Relaxed structures from a DFT study of a single Rh adatom at a B step (with a triangular microfacet), with Co in every second site of its edge, of Rh(111)

They can include metastable forms and reference structures, such as a clean host or a free molecule. Learned potentials proposed many of the starting structures, and made any amorphous part.

A clean slab (Co2Rh94, net moment 2.3 μB), relaxed in r2SCAN+rVV10 with the first 48 atoms held:
96
Lattice="10.7147 0 0 0 12.564 0 0 0 24.8" pbc="T T F"
Rh 0 4.569 2
Rh 2.679 4.569 2
Rh 5.357 4.569 2
Rh 8.036 4.569 2
Rh 1.339 6.853 2.404
Rh 4.018 6.853 2.404
Rh 6.697 6.853 2.404
Rh 9.375 6.853 2.404
Rh 0 9.137 2.808
Rh 2.679 9.137 2.808
Rh 5.357 9.137 2.808
Rh 8.036 9.137 2.808
Rh 1.339 11.422 3.212
Rh 4.018 11.422 3.212
Rh 6.697 11.422 3.212
Rh 9.375 11.422 3.212
Rh 0 1.142 3.615
Rh 2.679 1.142 3.615
Rh 5.357 1.142 3.615
Rh 8.036 1.142 3.615
Rh 1.339 3.427 4.019
Rh 4.018 3.427 4.019
Rh 6.697 3.427 4.019
Rh 9.375 3.427 4.019
Rh 0 5.711 4.423
Rh 2.679 5.711 4.423
Rh 5.357 5.711 4.423
Rh 8.036 5.711 4.423
Rh 1.339 7.995 4.827
Rh 4.018 7.995 4.827
Rh 6.697 7.995 4.827
Rh 9.375 7.995 4.827
Rh 0 10.28 5.231
Rh 2.679 10.28 5.231
Rh 5.357 10.28 5.231
Rh 8.036 10.28 5.231
Rh 1.339 0 5.634
Rh 4.018 0 5.634
Rh 6.697 0 5.634
Rh 9.375 0 5.634
Rh 0 2.284 6.038
Rh 2.679 2.284 6.038
Rh 5.357 2.284 6.038
Rh 8.036 2.284 6.038
Rh 1.339 4.569 6.442
Rh 4.018 4.569 6.442
Rh 6.697 4.569 6.442
Rh 9.375 4.569 6.442
Rh 0 6.849 6.817
Rh 2.679 6.849 6.817
Rh 5.357 6.849 6.817
Rh 8.036 6.849 6.817
Rh 1.339 9.128 7.226
Rh 4.018 9.121 7.243
Rh 6.697 9.128 7.226
Rh 9.375 9.121 7.243
Rh 2.68 11.407 7.626
Rh 5.356 11.407 7.626
Rh 8.037 11.407 7.626
Rh 10.713 11.407 7.626
Rh 1.339 1.123 8.038
Rh 4.018 1.129 8.043
Rh 6.697 1.123 8.038
Rh 9.375 1.129 8.043
Rh 0 3.408 8.431
Rh 2.678 3.408 8.431
Rh 5.358 3.408 8.431
Rh 8.036 3.408 8.431
Rh 1.339 5.719 8.834
Rh 4.018 5.71 8.827
Rh 6.697 5.719 8.834
Rh 9.375 5.71 8.827
Rh 0.001 8.02 9.316
Rh 2.678 8.02 9.316
Rh 5.358 8.02 9.316
Rh 8.035 8.02 9.316
Rh 1.339 10.296 9.634
Rh 4.018 10.29 9.628
Rh 6.697 10.296 9.634
Rh 9.375 10.29 9.628
Rh 0.001 -0.001 10.028
Rh 2.677 -0.001 10.028
Rh 5.359 -0.001 10.028
Rh 8.035 -0.001 10.028
Rh 1.339 2.265 10.422
Rh 4.018 2.285 10.423
Rh 6.697 2.265 10.422
Rh 9.375 2.285 10.423
Rh 0.003 4.554 10.815
Rh 2.676 4.554 10.815
Rh 5.36 4.554 10.815
Rh 8.033 4.554 10.815
Co 4.018 6.738 11.068
Co 9.375 6.738 11.068
Rh 1.339 6.776 11.171
Rh 6.697 6.776 11.171

A clean slab (Co2Rh94, net moment 4.3 μB), relaxed in PBEsol with the first 48 atoms held:
96
Lattice="10.692 0 0 0 12.5375 0 0 0 24.7477" pbc="T T F"
Rh 0 4.559 1.996
Rh 2.673 4.559 1.996
Rh 5.346 4.559 1.996
Rh 8.019 4.559 1.996
Rh 1.337 6.839 2.399
Rh 4.01 6.839 2.399
Rh 6.683 6.839 2.399
Rh 9.355 6.839 2.399
Rh 0 9.118 2.802
Rh 2.673 9.118 2.802
Rh 5.346 9.118 2.802
Rh 8.019 9.118 2.802
Rh 1.337 11.398 3.205
Rh 4.01 11.398 3.205
Rh 6.683 11.398 3.205
Rh 9.355 11.398 3.205
Rh 0 1.14 3.608
Rh 2.673 1.14 3.608
Rh 5.346 1.14 3.608
Rh 8.019 1.14 3.608
Rh 1.337 3.419 4.011
Rh 4.01 3.419 4.011
Rh 6.683 3.419 4.011
Rh 9.355 3.419 4.011
Rh 0 5.699 4.414
Rh 2.673 5.699 4.414
Rh 5.346 5.699 4.414
Rh 8.019 5.699 4.414
Rh 1.337 7.978 4.817
Rh 4.01 7.978 4.817
Rh 6.683 7.978 4.817
Rh 9.355 7.978 4.817
Rh 0 10.258 5.22
Rh 2.673 10.258 5.22
Rh 5.346 10.258 5.22
Rh 8.019 10.258 5.22
Rh 1.337 0 5.622
Rh 4.01 0 5.622
Rh 6.683 0 5.622
Rh 9.355 0 5.622
Rh 0 2.28 6.026
Rh 2.673 2.28 6.026
Rh 5.346 2.28 6.026
Rh 8.019 2.28 6.026
Rh 1.337 4.559 6.429
Rh 4.01 4.559 6.429
Rh 6.683 4.559 6.429
Rh 9.355 4.559 6.429
Rh 0 6.833 6.8
Rh 2.673 6.833 6.8
Rh 5.346 6.833 6.8
Rh 8.019 6.833 6.8
Rh 1.337 9.106 7.215
Rh 4.01 9.102 7.227
Rh 6.683 9.106 7.215
Rh 9.355 9.102 7.227
Rh -0.001 11.389 7.604
Rh 2.674 11.389 7.604
Rh 5.345 11.389 7.604
Rh 8.02 11.389 7.604
Rh 1.337 1.123 8.021
Rh 4.01 1.127 8.026
Rh 6.683 1.123 8.021
Rh 9.355 1.127 8.026
Rh 0.001 3.397 8.406
Rh 2.672 3.397 8.406
Rh 5.347 3.397 8.406
Rh 8.018 3.397 8.406
Rh 1.337 5.704 8.804
Rh 4.01 5.698 8.799
Rh 6.683 5.704 8.804
Rh 9.355 5.698 8.799
Rh 2.681 8 9.29
Rh 5.338 8 9.29
Rh 8.027 8 9.29
Rh 10.684 8 9.29
Rh 1.337 10.273 9.601
Rh 4.01 10.274 9.599
Rh 6.683 10.273 9.601
Rh 9.355 10.274 9.599
Rh 0.002 0.001 10
Rh 2.671 0.001 10
Rh 5.348 0.001 10
Rh 8.017 0.001 10
Rh 1.337 2.272 10.39
Rh 4.01 2.293 10.394
Rh 6.683 2.272 10.39
Rh 9.355 2.293 10.394
Rh 2.679 4.551 10.775
Rh 5.34 4.551 10.775
Rh 8.025 4.551 10.775
Rh 10.686 4.551 10.775
Co 4.01 6.712 11.021
Co 9.355 6.712 11.021
Rh 1.337 6.748 11.122
Rh 6.683 6.748 11.122

A clean slab (Co2Rh94), relaxed in PBEsol with the first 48 atoms held:
96
Lattice="10.692 0 0 0 12.5375 0 0 0 24.7477" pbc="T T F"
Rh 0 4.559 1.996
Rh 2.673 4.559 1.996
Rh 5.346 4.559 1.996
Rh 8.019 4.559 1.996
Rh 1.336 6.839 2.399
Rh 4.009 6.839 2.399
Rh 6.682 6.839 2.399
Rh 9.355 6.839 2.399
Rh 0 9.118 2.802
Rh 2.673 9.118 2.802
Rh 5.346 9.118 2.802
Rh 8.019 9.118 2.802
Rh 1.336 11.398 3.205
Rh 4.009 11.398 3.205
Rh 6.682 11.398 3.205
Rh 9.355 11.398 3.205
Rh 0 1.14 3.608
Rh 2.673 1.14 3.608
Rh 5.346 1.14 3.608
Rh 8.019 1.14 3.608
Rh 1.336 3.419 4.011
Rh 4.009 3.419 4.011
Rh 6.682 3.419 4.011
Rh 9.355 3.419 4.011
Rh 0 5.699 4.414
Rh 2.673 5.699 4.414
Rh 5.346 5.699 4.414
Rh 8.019 5.699 4.414
Rh 1.336 7.978 4.817
Rh 4.009 7.978 4.817
Rh 6.682 7.978 4.817
Rh 9.355 7.978 4.817
Rh 0 10.258 5.22
Rh 2.673 10.258 5.22
Rh 5.346 10.258 5.22
Rh 8.019 10.258 5.22
Rh 1.336 0 5.622
Rh 4.009 0 5.622
Rh 6.682 0 5.622
Rh 9.355 0 5.622
Rh 0 2.28 6.026
Rh 2.673 2.28 6.026
Rh 5.346 2.28 6.026
Rh 8.019 2.28 6.026
Rh 1.336 4.559 6.429
Rh 4.009 4.559 6.429
Rh 6.682 4.559 6.429
Rh 9.355 4.559 6.429
Rh 0 6.833 6.8
Rh 2.673 6.833 6.8
Rh 5.346 6.833 6.8
Rh 8.019 6.833 6.8
Rh 1.336 9.105 7.216
Rh 4.009 9.101 7.228
Rh 6.683 9.105 7.216
Rh 9.355 9.101 7.228
Rh -0.001 11.389 7.604
Rh 2.673 11.389 7.604
Rh 5.345 11.389 7.604
Rh 8.019 11.389 7.604
Rh 1.336 1.123 8.022
Rh 4.009 1.127 8.026
Rh 6.682 1.123 8.022
Rh 9.355 1.127 8.026
Rh 0.001 3.397 8.406
Rh 2.672 3.396 8.405
Rh 5.347 3.396 8.405
Rh 8.018 3.397 8.406
Rh 1.336 5.704 8.805
Rh 4.009 5.697 8.799
Rh 6.682 5.704 8.805
Rh 9.355 5.697 8.798
Rh 2.682 8.001 9.29
Rh 5.337 8.001 9.29
Rh 8.028 8.001 9.29
Rh 10.683 8.001 9.29
Rh 1.336 10.272 9.602
Rh 4.009 10.274 9.599
Rh 6.682 10.272 9.602
Rh 9.355 10.274 9.599
Rh 0.002 0 10
Rh 2.671 0 10
Rh 5.348 0 10
Rh 8.017 0 10
Rh 1.336 2.275 10.391
Rh 4.009 2.294 10.395
Rh 6.682 2.275 10.391
Rh 9.355 2.294 10.395
Rh 2.679 4.55 10.774
Rh 5.34 4.55 10.774
Rh 8.025 4.55 10.774
Rh 10.686 4.55 10.774
Co 4.009 6.708 11.017
Co 9.355 6.708 11.016
Rh 1.336 6.751 11.126
Rh 6.683 6.751 11.126

A clean slab (Co2Rh94, net moment 5.1 μB), relaxed in RPBE with the first 48 atoms held:
96
Lattice="10.9002 0 0 0 12.7817 0 0 0 25.2295" pbc="T T F"
Rh 0 4.648 2.035
Rh 2.725 4.648 2.035
Rh 5.45 4.648 2.035
Rh 8.175 4.648 2.035
Rh 1.363 6.972 2.445
Rh 4.088 6.972 2.445
Rh 6.813 6.972 2.445
Rh 9.538 6.972 2.445
Rh 0 9.296 2.856
Rh 2.725 9.296 2.856
Rh 5.45 9.296 2.856
Rh 8.175 9.296 2.856
Rh 1.363 11.62 3.267
Rh 4.088 11.62 3.267
Rh 6.813 11.62 3.267
Rh 9.538 11.62 3.267
Rh 0 1.162 3.678
Rh 2.725 1.162 3.678
Rh 5.45 1.162 3.678
Rh 8.175 1.162 3.678
Rh 1.363 3.486 4.089
Rh 4.088 3.486 4.089
Rh 6.813 3.486 4.089
Rh 9.538 3.486 4.089
Rh 0 5.81 4.5
Rh 2.725 5.81 4.5
Rh 5.45 5.81 4.5
Rh 8.175 5.81 4.5
Rh 1.363 8.134 4.91
Rh 4.088 8.134 4.91
Rh 6.813 8.134 4.91
Rh 9.538 8.134 4.91
Rh 0 10.458 5.321
Rh 2.725 10.458 5.321
Rh 5.45 10.458 5.321
Rh 8.175 10.458 5.321
Rh 1.363 0 5.732
Rh 4.088 0 5.732
Rh 6.813 0 5.732
Rh 9.538 0 5.732
Rh 0 2.324 6.143
Rh 2.725 2.324 6.143
Rh 5.45 2.324 6.143
Rh 8.175 2.324 6.143
Rh 1.363 4.648 6.554
Rh 4.088 4.648 6.554
Rh 6.813 4.648 6.554
Rh 9.538 4.648 6.554
Rh 0 6.964 6.928
Rh 2.725 6.964 6.928
Rh 5.45 6.964 6.928
Rh 8.175 6.964 6.928
Rh 1.363 9.283 7.347
Rh 6.813 9.283 7.347
Rh 4.088 9.277 7.365
Rh 9.538 9.277 7.365
Rh 2.726 11.609 7.746
Rh 5.449 11.609 7.746
Rh 8.176 11.609 7.746
Rh 10.899 11.609 7.746
Rh 1.363 1.143 8.173
Rh 4.088 1.148 8.179
Rh 6.813 1.143 8.173
Rh 9.538 1.148 8.179
Rh 0.001 3.463 8.567
Rh 2.724 3.463 8.567
Rh 5.451 3.463 8.567
Rh 8.175 3.463 8.567
Rh 1.363 5.817 8.977
Rh 4.088 5.81 8.97
Rh 6.813 5.817 8.977
Rh 9.538 5.81 8.97
Rh 2.73 8.157 9.47
Rh 5.445 8.157 9.47
Rh 8.18 8.157 9.47
Rh 10.895 8.157 9.47
Rh 1.363 10.474 9.783
Rh 4.088 10.472 9.78
Rh 6.813 10.474 9.783
Rh 9.538 10.472 9.78
Rh 0.002 12.78 10.192
Rh 2.723 12.78 10.192
Rh 5.452 12.78 10.192
Rh 8.173 12.78 10.192
Rh 1.363 2.309 10.591
Rh 4.088 2.337 10.595
Rh 6.813 2.309 10.591
Rh 9.538 2.337 10.595
Rh 2.728 4.636 10.986
Rh 5.447 4.636 10.986
Rh 8.178 4.636 10.986
Rh 10.897 4.636 10.986
Co 4.088 6.847 11.245
Co 9.538 6.847 11.245
Rh 1.363 6.881 11.347
Rh 6.813 6.881 11.347
